Relaxed structures from a DFT study of these cases:
- a regular Si-Si bond with added H near the interface of nitrided SiO2 on Si(001)
- a regular Si-Si bond near the interface of nitrided SiO2 on Si(001)

They can include metastable forms and reference structures, such as a clean host or a free molecule. Learned potentials proposed many of the starting structures, and made any amorphous part.

A periodic cell (H6N9O79Si169, net moment 1 μB), relaxed in HSE06:
263
Lattice="12.1738 0 0 0 12.1738 0 0.1774 0.0424 29.7856" pbc="T T T"
O 0.722 5.76 0.148
O 4.875 9.855 0.179
O 7.213 2.597 0.332
Si 10.7 11.738 0.343
Si 1.611 0.305 0.377
Si 8.76 3.054 0.573
Si 4.009 5.391 0.563
Si 10.76 7.893 0.615
Si 6.367 10.375 0.625
Si 5.777 1.922 0.676
O 1.279 3.411 0.664
Si 8.489 7.003 0.748
Si 3.426 9.292 0.722
Si 0.065 6.349 1.568
Si 9.789 1.267 1.749
Si 1.405 2.213 1.768
Si 10.94 9.891 1.821
Si 4.841 3.674 1.902
Si 8.605 4.971 1.899
Si 3.755 7.307 1.875
Si 7.347 8.653 1.92
Si 6.099 0.045 2.016
Si 2.419 10.945 1.968
Si 11.636 1.851 3.113
Si 10.555 5.452 3.096
Si 1.838 6.784 3.115
Si 8.023 0.624 3.228
Si 6.717 4.34 3.189
Si 3.076 2.978 3.262
Si 5.551 7.927 3.251
Si 9.165 9.297 3.257
Si 0.596 10.313 3.251
Si 4.234 11.651 3.309
Si 0.033 0.034 4.535
Si 7.35 2.494 4.514
Si 11.051 3.662 4.524
Si 2.436 4.916 4.462
Si 9.855 7.336 4.452
Si 6.142 6.113 4.605
Si 1.25 8.519 4.593
Si 4.894 9.768 4.576
Si 3.693 1.252 4.702
Si 8.578 11.037 4.674
Si 9.172 3.111 5.857
Si 0.671 4.319 5.88
Si 4.266 5.492 5.882
Si 8.021 6.732 5.87
Si 11.601 7.928 5.925
Si 3.087 9.136 5.935
Si 6.721 10.386 5.947
Si 1.826 0.62 5.965
Si 5.57 1.865 5.954
Si 10.436 11.622 5.97
Si 9.74 1.3 7.226
Si 1.295 2.526 7.236
Si 6.141 0.027 7.313
Si 4.911 3.693 7.28
Si 8.593 4.921 7.263
Si 0.047 6.109 7.28
Si 3.693 7.299 7.282
Si 7.37 8.54 7.258
Si 11.015 9.758 7.295
Si 2.477 10.957 7.296
Si 11.498 2.231 8.408
Si 7.982 0.64 8.645
Si 6.747 4.32 8.621
Si 10.389 5.571 8.643
Si 5.54 7.907 8.621
Si 9.173 9.169 8.637
Si 4.309 11.563 8.647
Si 3.098 3.051 8.656
Si 1.885 6.662 8.652
Si 0.706 10.227 8.652
H 11.924 0.923 9.302
Si 3.692 1.21 9.988
Si 7.362 2.475 9.961
Si 10.999 3.8 10.022
Si 2.52 4.871 10.031
Si 6.152 6.119 10.024
Si 9.775 7.369 10.024
Si 1.282 8.444 10.048
Si 4.909 9.719 9.993
Si 8.576 10.977 9.995
Si 0.18 11.833 10.222
Si 5.533 1.84 11.298
Si 9.19 3.084 11.318
Si 6.74 10.333 11.333
Si 1.939 0.566 11.427
Si 0.69 4.274 11.382
Si 4.333 5.527 11.409
Si 7.974 6.714 11.399
Si 11.601 7.914 11.41
Si 3.097 9.103 11.397
Si 10.394 11.502 11.398
Si 9.855 1.251 12.611
Si 6.093 12.168 12.633
Si 1.312 2.426 12.712
Si 4.992 3.661 12.679
Si 8.591 4.861 12.744
Si 7.346 8.54 12.75
Si 12.219 6.077 12.758
Si 3.719 7.339 12.834
Si 10.992 9.728 12.802
Si 2.459 10.899 12.784
Si 7.977 0.643 13.842
Si 11.656 1.794 14.038
Si 3.194 3.037 14.012
Si 6.778 4.233 14.111
Si 10.42 5.396 14.127
Si 1.83 6.72 14.146
Si 9.155 9.141 14.127
Si 4.304 11.526 14.059
Si 5.577 7.96 14.201
Si 0.621 10.334 14.202
Si 7.421 2.337 15.349
Si 8.539 11.115 15.299
Si 3.765 1.207 15.374
Si 2.526 4.824 15.361
Si 9.787 7.255 15.396
Si 12.197 0.033 15.525
Si 11.05 3.542 15.483
Si 6.171 6.029 15.495
Si 1.188 8.506 15.604
Si 4.985 9.858 15.567
Si 5.767 1.259 16.609
Si 1.875 0.899 16.733
Si 9.372 2.387 16.665
Si 0.885 3.845 16.702
Si 4.174 5.805 16.717
Si 7.928 6.951 16.739
Si 6.636 11.206 16.691
Si 10.124 12.162 16.684
Si 3.198 8.876 16.809
Si 11.379 8.067 16.885
H 10.796 9.438 16.928
O 3.715 7.342 17.016
O 7.249 8.466 17.022
O 1.399 2.384 17.269
H 5.597 1.827 17.973
O 0.724 4.862 17.962
O 2.337 12.131 17.995
O 9.032 3.192 18.097
O 4.234 5.153 18.214
N 9.979 11.336 18.236
N 7.207 10.79 18.348
N 3.019 9.472 18.45
O 0.429 10.455 18.385
Si 7.05 9.089 18.522
Si 1.967 10.782 18.818
Si 8.414 6.674 19.029
O 5.577 8.738 19.044
Si 8.492 11.657 19.088
Si 11.194 7.457 19.236
Si 11.209 10.566 19.203
O 8.209 1.083 19.281
O 8.139 8.265 19.415
Si 8.392 2.684 19.499
Si 0.844 5.212 19.532
O 7.16 5.825 19.568
Si 4.08 8.728 19.618
Si 3.817 5.577 19.727
N 9.957 6.196 19.671
O 0.431 6.778 19.708
O 6.917 3.273 19.878
O 3.731 7.179 19.943
N 10.972 9.008 20.048
O 2.346 4.975 20.07
O 11.888 4.336 20.291
O 1.983 11.031 20.412
O 11.355 11.691 20.381
Si 6.55 4.708 20.549
O 8.779 11.146 20.603
Si 10.372 4.789 20.699
O 4.952 4.9 20.667
N 9.397 3.294 20.79
O 4.042 9.602 20.986
Si 10.104 11.671 21.41
Si 2.92 10.57 21.645
Si 10.74 9.016 21.784
O 7.321 4.96 21.953
O 9.845 0.897 22.071
O 10.491 5.327 22.242
Si 9.317 2.392 22.302
O 9.434 8.196 22.252
O 3.481 11.932 22.303
O 10.492 10.497 22.419
O 12.043 8.479 22.583
O 2.159 9.715 22.77
O 7.858 2.218 23.027
O 5.839 0.515 23.073
O 10.384 3 23.335
Si 7.039 5.642 23.389
Si 10.982 4.48 23.537
O 5.441 5.555 23.47
O 7.446 7.201 23.53
Si 4.308 0.314 23.559
O 0.414 4.443 23.63
Si 0.937 9.119 23.619
Si 8.743 8.164 23.725
Si 6.983 1.224 23.979
O 2.89 5.257 24.009
O 3.843 1.759 24.159
O 8.379 9.641 24.315
O 7.77 4.777 24.548
O 7.9 0.062 24.573
Si 4.367 5.439 24.637
O 1.399 7.928 24.604
O 0.357 10.291 24.555
Si 1.571 4.654 24.724
H 9.662 7.533 24.664
O 4.173 11.392 24.743
O 10.347 5.029 24.912
O 10.271 11.441 25.086
O 6.177 1.959 25.219
Si 8.718 10.989 25.162
Si 4.622 2.459 25.429
O 4.659 4.08 25.467
O 4.518 6.785 25.517
O 1.888 3.312 25.555
Si 8.954 4.638 25.648
Si 11.645 10.915 25.737
O 1.105 5.668 25.869
O 5.352 9.39 25.911
Si 0.881 7.236 25.97
Si 4.355 10.657 26.151
O 9.041 3.148 26.27
O 11.485 7.42 26.252
Si 5.25 7.863 26.479
O 0.324 12.048 26.5
O 2.973 10.011 26.714
O 8.358 10.775 26.721
O 6.721 7.362 26.833
N 3.777 2.06 26.901
O 8.689 5.651 26.855
O 11.247 9.864 26.888
Si 2.289 2.938 27.08
O 1.675 7.805 27.241
O 9.201 8.19 27.255
Si 10.796 8.397 27.33
O 4.833 11.757 27.256
O 10.797 1.513 27.489
Si 8.135 7.007 27.502
Si 9.391 2.277 27.599
O 1.155 2.013 27.717
Si 2.854 8.753 27.736
Si 12.234 0.85 27.766
H 7.269 1.352 27.804
O 4.271 7.956 27.768
N 8.234 1.057 27.867
Si 4.206 0.862 28.054
O 2.324 4.236 28.072
Si 8.447 11.56 28.135
O 11.317 8.11 28.816
O 9.529 3.318 28.851
O 9.87 11.346 28.904
O 2.947 0.446 28.986
O 5.346 1.488 29.016
O 7.944 6.794 29.076
O 7.313 10.866 29.054
H 5.088 5.629 29.184
O 2.566 9.211 29.243
N 0.21 0.126 29.354
Si 2.071 4.698 29.622

A periodic cell (H6N9O79Si169, net moment 1 μB), relaxed in HSE06:
263
Lattice="12.1738 0 0 0 12.1738 0 0.1774 0.0424 29.7856" pbc="T T T"
O 0.729 5.746 0.156
O 4.873 9.835 0.186
O 7.21 2.585 0.336
Si 10.697 11.728 0.344
Si 1.609 0.293 0.379
Si 8.758 3.043 0.575
Si 4.015 5.371 0.577
Si 10.762 7.878 0.617
Si 6.364 10.362 0.627
Si 5.776 1.91 0.683
O 1.281 3.395 0.667
Si 8.491 6.987 0.749
Si 3.423 9.273 0.728
Si 0.066 6.332 1.575
Si 9.787 1.256 1.752
Si 1.404 2.199 1.774
Si 10.937 9.878 1.82
Si 4.846 3.656 1.923
Si 8.604 4.957 1.904
Si 3.751 7.286 1.887
Si 7.347 8.637 1.915
Si 6.095 0.032 2.019
Si 2.417 10.93 1.968
Si 11.635 1.837 3.12
Si 10.553 5.435 3.1
Si 1.834 6.755 3.131
Si 8.021 0.611 3.231
Si 6.729 4.319 3.211
Si 3.073 2.961 3.272
Si 5.555 7.91 3.25
Si 9.161 9.284 3.255
Si 0.593 10.299 3.252
Si 4.229 11.638 3.313
Si 9.85 7.322 4.447
Si 0.032 0.02 4.54
Si 7.367 2.47 4.542
Si 11.052 3.649 4.533
Si 2.428 4.885 4.49
Si 6.142 6.1 4.612
Si 1.25 8.503 4.592
Si 4.896 9.753 4.57
Si 3.686 1.235 4.711
Si 8.572 11.024 4.673
Si 9.196 3.083 5.89
Si 0.663 4.281 5.913
Si 4.264 5.479 5.891
Si 8.022 6.721 5.872
Si 11.596 7.911 5.917
Si 3.09 9.124 5.926
Si 6.713 10.376 5.948
Si 1.819 0.61 5.978
Si 5.566 1.853 5.96
Si 10.426 11.61 5.968
Si 6.122 0.015 7.318
Si 9.778 1.269 7.281
Si 1.24 2.475 7.298
Si 4.904 3.68 7.288
Si 8.593 4.908 7.266
Si 0.043 6.1 7.279
Si 3.689 7.295 7.279
Si 7.364 8.528 7.257
Si 11 9.736 7.282
Si 2.459 10.93 7.292
Si 7.97 0.627 8.638
Si 11.571 1.921 8.642
Si 6.745 4.311 8.623
Si 10.4 5.527 8.645
Si 1.872 6.691 8.648
Si 5.533 7.907 8.619
Si 9.171 9.147 8.635
Si 0.661 10.265 8.645
Si 3.08 3.054 8.658
Si 4.281 11.57 8.652
H 1.437 0.463 8.891
Si 0.196 0.061 9.886
Si 3.687 1.225 10.009
Si 7.374 2.472 9.962
Si 11.019 3.732 10.016
Si 2.511 4.893 10.027
Si 6.15 6.12 10.022
Si 9.785 7.34 10.019
Si 1.266 8.482 10.047
Si 4.909 9.731 9.985
Si 8.591 10.975 9.988
Si 5.542 1.857 11.293
Si 9.192 3.103 11.323
Si 6.743 10.347 11.324
Si 10.457 11.574 11.301
Si 1.904 0.612 11.421
Si 0.687 4.288 11.382
Si 4.329 5.54 11.405
Si 7.974 6.72 11.395
Si 11.601 7.92 11.407
Si 3.094 9.123 11.391
Si 9.867 1.262 12.593
Si 6.097 12.185 12.623
Si 1.319 2.458 12.731
Si 4.996 3.676 12.675
Si 8.591 4.877 12.746
Si 7.348 8.556 12.737
Si 11.019 9.784 12.739
Si 12.221 6.091 12.76
Si 3.717 7.357 12.826
Si 2.438 10.927 12.764
Si 7.986 0.653 13.827
Si 11.654 1.818 14.036
Si 3.204 3.062 14.02
Si 4.291 11.555 14.034
Si 6.778 4.251 14.108
Si 10.42 5.419 14.127
Si 1.833 6.737 14.143
Si 9.174 9.19 14.077
Si 5.577 7.979 14.19
Si 0.621 10.351 14.193
Si 7.429 2.351 15.334
Si 8.548 11.133 15.288
Si 3.769 1.225 15.371
Si 2.532 4.847 15.363
Si 9.796 7.302 15.367
Si 12.198 0.053 15.517
Si 11.048 3.565 15.484
Si 6.173 6.05 15.489
Si 4.976 9.881 15.546
Si 1.188 8.524 15.598
Si 5.777 1.272 16.596
Si 1.876 0.916 16.728
Si 9.373 2.405 16.662
Si 0.888 3.864 16.697
Si 4.178 5.83 16.715
Si 7.936 6.982 16.716
Si 6.641 11.217 16.674
Si 10.127 12.18 16.68
Si 3.198 8.899 16.802
Si 11.381 8.086 16.879
H 10.799 9.458 16.93
O 3.722 7.368 17.013
O 7.241 8.486 17.012
O 1.401 2.402 17.261
H 5.612 1.84 17.96
O 0.726 4.878 17.959
O 2.333 12.15 17.995
O 9.026 3.207 18.093
O 4.235 5.176 18.21
N 9.978 11.351 18.23
N 7.205 10.805 18.335
N 3.02 9.494 18.444
O 0.428 10.47 18.384
Si 7.047 9.105 18.514
Si 1.965 10.8 18.817
Si 8.418 6.686 19.011
O 5.577 8.755 19.043
Si 8.488 11.671 19.079
Si 11.193 7.469 19.231
Si 11.206 10.578 19.199
O 8.206 1.096 19.276
O 8.137 8.276 19.402
Si 8.388 2.697 19.495
Si 0.844 5.226 19.529
O 7.163 5.831 19.54
Si 4.078 8.746 19.612
Si 3.816 5.597 19.724
N 9.957 6.207 19.664
O 0.43 6.792 19.704
O 6.913 3.285 19.875
O 3.725 7.198 19.938
N 10.967 9.019 20.042
O 2.346 4.991 20.067
O 11.888 4.349 20.286
O 1.981 11.047 20.411
O 11.35 11.701 20.379
Si 6.552 4.727 20.537
O 8.773 11.155 20.593
Si 10.371 4.8 20.695
O 4.955 4.924 20.661
N 9.395 3.304 20.786
O 4.038 9.617 20.983
Si 10.095 11.679 21.405
Si 2.914 10.58 21.644
Si 10.731 9.024 21.779
O 7.328 4.985 21.937
O 9.835 0.905 22.065
O 10.494 5.333 22.24
O 9.424 8.203 22.245
Si 9.311 2.4 22.298
O 3.476 11.937 22.31
O 10.482 10.505 22.414
O 12.033 8.485 22.579
O 2.15 9.719 22.763
O 7.853 2.225 23.024
O 5.839 0.514 23.078
O 10.382 3.005 23.328
Si 7.043 5.643 23.384
Si 10.986 4.483 23.533
O 5.446 5.539 23.469
O 7.442 7.204 23.536
Si 4.307 0.314 23.565
O 0.418 4.439 23.626
Si 0.93 9.12 23.614
Si 8.739 8.169 23.722
Si 6.983 1.228 23.979
O 2.895 5.25 24.008
O 3.844 1.76 24.164
O 8.373 9.644 24.314
O 7.781 4.773 24.534
O 7.905 0.068 24.572
Si 4.371 5.433 24.637
O 1.394 7.925 24.594
O 0.353 10.288 24.557
Si 1.574 4.65 24.723
H 9.665 7.54 24.657
O 4.173 11.391 24.747
O 10.355 5.028 24.911
O 10.269 11.436 25.091
O 6.179 1.96 25.222
Si 8.715 10.99 25.163
Si 4.623 2.458 25.434
O 4.659 4.079 25.476
O 4.525 6.785 25.508
O 1.887 3.309 25.558
Si 8.96 4.634 25.642
Si 11.644 10.91 25.742
O 1.107 5.667 25.864
O 5.353 9.388 25.915
Si 0.88 7.234 25.963
O 11.484 7.417 26.247
Si 4.356 10.655 26.156
O 9.044 3.145 26.268
Si 5.252 7.86 26.478
O 0.323 12.043 26.503
O 2.976 10.009 26.722
O 8.35 10.773 26.721
O 8.689 5.648 26.847
O 6.722 7.359 26.838
N 3.776 2.056 26.904
O 11.248 9.859 26.894
Si 2.287 2.934 27.082
O 1.673 7.805 27.233
O 9.201 8.185 27.259
Si 10.797 8.39 27.332
O 4.835 11.755 27.261
O 10.795 1.508 27.492
Si 8.136 7 27.502
Si 9.388 2.273 27.598
O 1.153 2.008 27.718
Si 2.854 8.746 27.737
Si 12.232 0.845 27.769
H 7.266 1.35 27.801
O 4.269 7.945 27.764
N 8.23 1.054 27.866
Si 4.203 0.858 28.058
O 2.325 4.23 28.076
Si 8.441 11.556 28.136
O 11.318 8.094 28.816
O 9.523 3.312 28.852
O 9.864 11.341 28.904
O 2.943 0.438 28.988
O 5.339 1.485 29.024
O 7.951 6.776 29.075
O 7.306 10.861 29.055
H 5.096 5.611 29.201
O 2.565 9.191 29.247
N 0.207 0.118 29.356
Si 2.076 4.684 29.629

A periodic cell (H6N9O79Si169, charge -1), relaxed in HSE06:
263
Lattice="12.1738 0 0 0 12.1738 0 0.1774 0.0424 29.7856" pbc="T T T"
O 0.726 5.74 0.16
O 4.873 9.836 0.183
O 7.21 2.584 0.328
Si 1.61 0.293 0.389
Si 10.697 11.728 0.352
Si 8.756 3.042 0.58
Si 4.015 5.372 0.58
Si 10.765 7.876 0.623
Si 6.365 10.362 0.631
Si 5.777 1.911 0.689
O 1.287 3.384 0.657
Si 3.425 9.273 0.735
Si 8.494 6.987 0.755
Si 0.066 6.329 1.583
Si 9.787 1.258 1.757
Si 1.405 2.199 1.781
Si 10.94 9.877 1.823
Si 4.847 3.659 1.925
Si 8.604 4.956 1.908
Si 3.751 7.287 1.892
Si 7.348 8.638 1.919
Si 6.098 0.032 2.022
Si 2.419 10.929 1.975
Si 11.635 1.839 3.126
Si 10.553 5.431 3.105
Si 1.834 6.756 3.138
Si 8.022 0.611 3.237
Si 6.729 4.32 3.216
Si 3.075 2.965 3.276
Si 5.556 7.912 3.255
Si 9.164 9.284 3.26
Si 0.594 10.299 3.259
Si 4.234 11.638 3.318
Si 9.853 7.321 4.45
Si 0.035 0.021 4.544
Si 7.366 2.471 4.547
Si 11.057 3.65 4.543
Si 2.424 4.887 4.497
Si 6.143 6.102 4.617
Si 1.253 8.505 4.601
Si 4.895 9.751 4.577
Si 3.687 1.237 4.712
Si 8.578 11.024 4.68
Si 9.196 3.081 5.894
Si 0.671 4.27 5.928
Si 4.265 5.482 5.895
Si 8.024 6.722 5.879
Si 11.595 7.912 5.921
Si 3.088 9.138 5.939
Si 1.824 0.611 5.977
Si 5.566 1.851 5.968
Si 6.716 10.377 5.951
Si 10.43 11.612 5.979
Si 6.131 0.012 7.327
Si 9.778 1.275 7.29
Si 1.25 2.454 7.315
Si 4.909 3.685 7.292
Si 8.6 4.909 7.27
Si 0.046 6.099 7.28
Si 3.687 7.298 7.282
Si 7.368 8.532 7.265
Si 11.003 9.732 7.29
Si 2.457 10.952 7.306
Si 7.977 0.619 8.649
Si 11.573 1.92 8.641
Si 6.752 4.308 8.627
Si 5.532 7.908 8.623
Si 9.168 9.162 8.646
Si 0.664 10.267 8.642
Si 3.087 3.053 8.658
Si 10.405 5.532 8.652
Si 1.872 6.692 8.655
Si 4.286 11.569 8.651
H 1.647 0.552 8.802
Si 0.325 0.099 9.786
Si 3.671 1.218 9.995
Si 7.379 2.469 9.967
Si 11.016 3.728 10.011
Si 2.514 4.89 10.024
Si 6.152 6.119 10.022
Si 9.786 7.348 10.018
Si 1.257 8.485 10.043
Si 4.911 9.733 9.988
Si 8.62 10.987 10.021
Si 10.561 11.602 11.224
Si 5.533 1.851 11.281
Si 9.199 3.09 11.329
Si 6.75 10.351 11.318
Si 1.907 0.61 11.423
Si 0.686 4.283 11.379
Si 4.329 5.538 11.404
Si 7.976 6.721 11.395
Si 11.596 7.933 11.413
Si 3.086 9.128 11.386
Si 9.868 1.224 12.571
Si 6.097 12.185 12.621
Si 1.318 2.45 12.732
Si 4.996 3.67 12.669
Si 8.591 4.871 12.741
Si 7.349 8.56 12.735
Si 10.998 9.815 12.719
Si 12.217 6.091 12.751
Si 3.714 7.36 12.819
Si 2.433 10.931 12.767
Si 7.989 0.657 13.821
Si 11.64 1.813 14.023
Si 3.2 3.063 14.016
Si 4.29 11.552 14.03
Si 6.776 4.249 14.104
Si 10.418 5.418 14.123
Si 1.83 6.736 14.137
Si 9.181 9.19 14.072
Si 5.575 7.98 14.184
Si 0.606 10.347 14.181
Si 7.423 2.349 15.332
Si 8.544 11.133 15.283
Si 3.766 1.224 15.366
Si 2.53 4.849 15.36
Si 9.791 7.3 15.362
Si 12.195 0.053 15.508
Si 11.044 3.56 15.477
Si 6.169 6.05 15.483
Si 4.975 9.881 15.542
Si 1.185 8.526 15.59
Si 5.772 1.27 16.594
Si 1.871 0.917 16.719
Si 9.369 2.405 16.655
Si 0.883 3.862 16.689
Si 4.175 5.833 16.711
Si 7.933 6.978 16.71
Si 6.639 11.216 16.67
Si 10.125 12.179 16.673
Si 3.197 8.899 16.795
Si 11.379 8.082 16.873
H 10.797 9.453 16.945
O 3.72 7.369 17.025
O 7.241 8.483 17.015
O 1.399 2.402 17.261
H 5.606 1.829 17.962
O 0.72 4.872 17.959
O 2.329 12.155 17.994
O 9.024 3.204 18.095
O 4.238 5.177 18.21
N 9.978 11.354 18.232
N 7.204 10.803 18.338
N 3.021 9.497 18.443
O 0.429 10.468 18.387
Si 7.048 9.103 18.512
Si 1.966 10.804 18.811
Si 8.417 6.684 19.004
O 5.58 8.752 19.05
Si 8.488 11.668 19.077
Si 11.192 7.466 19.222
Si 11.204 10.577 19.194
O 8.204 1.092 19.288
O 8.137 8.273 19.403
Si 8.386 2.694 19.494
Si 0.842 5.223 19.525
O 7.163 5.832 19.545
Si 4.077 8.745 19.607
Si 3.815 5.598 19.72
N 9.955 6.204 19.664
O 0.428 6.789 19.707
O 6.912 3.283 19.88
O 3.723 7.198 19.941
N 10.967 9.017 20.041
O 2.345 4.991 20.066
O 11.889 4.347 20.291
O 1.984 11.052 20.408
O 11.351 11.696 20.381
Si 6.55 4.727 20.535
O 8.772 11.151 20.593
Si 10.37 4.8 20.691
O 4.953 4.925 20.663
N 9.394 3.303 20.786
O 4.036 9.613 20.983
Si 10.094 11.675 21.402
Si 2.914 10.58 21.639
Si 10.731 9.022 21.774
O 7.325 4.982 21.939
O 9.836 0.9 22.067
O 10.492 5.331 22.24
O 9.425 8.2 22.246
Si 9.313 2.397 22.295
O 3.478 11.935 22.311
O 10.48 10.501 22.414
O 12.03 8.485 22.581
O 2.146 9.723 22.761
O 7.856 2.222 23.027
O 5.84 0.512 23.08
O 10.385 3 23.327
Si 7.044 5.642 23.384
Si 10.986 4.479 23.53
O 5.447 5.542 23.471
O 7.445 7.202 23.539
Si 4.309 0.31 23.566
O 0.419 4.437 23.626
Si 0.929 9.122 23.613
Si 8.742 8.167 23.723
Si 6.985 1.226 23.981
O 2.896 5.252 24.009
O 3.845 1.756 24.166
O 8.376 9.642 24.316
O 7.781 4.77 24.535
O 7.905 0.064 24.574
Si 4.372 5.434 24.638
O 1.396 7.927 24.593
O 0.355 10.288 24.561
Si 1.574 4.651 24.723
H 9.669 7.538 24.657
O 4.175 11.387 24.749
O 10.355 5.023 24.91
O 10.271 11.435 25.092
O 6.179 1.959 25.222
Si 8.717 10.988 25.166
Si 4.623 2.456 25.437
O 4.661 4.077 25.473
O 4.526 6.784 25.511
O 1.891 3.312 25.558
Si 8.96 4.632 25.643
Si 11.645 10.91 25.746
O 1.105 5.669 25.861
O 5.355 9.388 25.917
Si 0.882 7.237 25.962
O 11.486 7.42 26.246
Si 4.357 10.655 26.16
O 9.043 3.143 26.27
Si 5.254 7.859 26.481
O 0.324 12.043 26.506
O 2.978 10.007 26.723
O 8.354 10.772 26.723
O 8.69 5.649 26.844
O 6.724 7.358 26.837
N 3.776 2.057 26.906
O 11.25 9.857 26.897
Si 2.287 2.937 27.085
O 1.677 7.805 27.231
O 9.203 8.184 27.253
Si 10.799 8.388 27.335
O 4.834 11.757 27.261
O 10.795 1.507 27.488
Si 8.139 7 27.504
Si 9.388 2.272 27.603
O 1.15 2.01 27.711
Si 2.856 8.745 27.742
Si 12.232 0.845 27.775
H 7.266 1.352 27.834
O 4.271 7.945 27.765
N 8.231 1.051 27.867
Si 4.202 0.859 28.064
O 2.324 4.233 28.075
Si 8.443 11.553 28.141
O 11.318 8.087 28.817
O 9.523 3.311 28.853
O 9.868 11.34 28.905
O 2.939 0.442 28.987
O 5.341 1.486 29.024
O 7.956 6.777 29.076
O 7.306 10.858 29.054
H 5.089 5.615 29.198
O 2.567 9.191 29.25
N 0.207 0.121 29.358
Si 2.076 4.682 29.634
